Relaxed structures: P-3m1 MgBr2(0001) on R-3m MgAl2Se4(0001)

1 cell of MgBr2(0001) on 1 of MgAl2Se4(0001), with [2-1-10] along [1-210]; the film is strained by +1.3% and +1.3% in the plane and −0.3% along its normal. The learned potential PET-MAD placed the film on the substrate, for up to three pairs of terminations. DFT then relaxed up to 6 Å on each side of the interface, with the rest of the substrate held and the rest of the film rigid, and the same atoms of each slab alone.

The interface (4 Al, 6 Br, 5 Mg and 8 Se atoms), relaxed in r2SCAN+rVV10:
23
Lattice="3.8742 0 0 -1.9371 3.3551 0 0 0 56" pbc="T T F"
Se 1.94 1.104 7.503
Al 0.003 2.222 8.562
Se 0.001 2.236 10.846
Mg 1.937 1.118 12.28
Se 0 0 13.712
Al 0 0 15.997
Se 1.937 1.118 17.049
Se 0 0 20.368
Al 1.937 1.118 21.42
Se 1.937 1.118 23.705
Mg 0 0 25.137
Se 0.001 2.236 26.568
Al 0.006 2.233 28.851
Se -1.931 3.351 29.902
Br 0.03 2.229 33.154
Mg -1.907 3.348 34.632
Br 1.968 1.11 36.114
Br -1.9 3.347 39.365
Mg 1.974 1.11 40.848
Br 0.037 2.228 42.33
Br -1.896 3.347 45.547
Mg 1.975 1.109 47.026
Br 0.041 2.229 48.517

The strained slab of P-3m1 MgBr2(0001) alone (6 Br and 3 Mg atoms), relaxed in r2SCAN+rVV10:
9
Lattice="3.8742 0 0 -1.9371 3.3551 0 0 0 28.8" pbc="T T F"
Br 0.033 2.226 6.696
Mg -1.907 3.348 8.183
Br 1.97 1.106 9.664
Br -1.897 3.345 12.953
Mg 1.977 1.108 14.435
Br 0.04 2.227 15.917
Br -1.893 3.346 19.134
Mg 1.978 1.107 20.614
Br 0.044 2.228 22.104
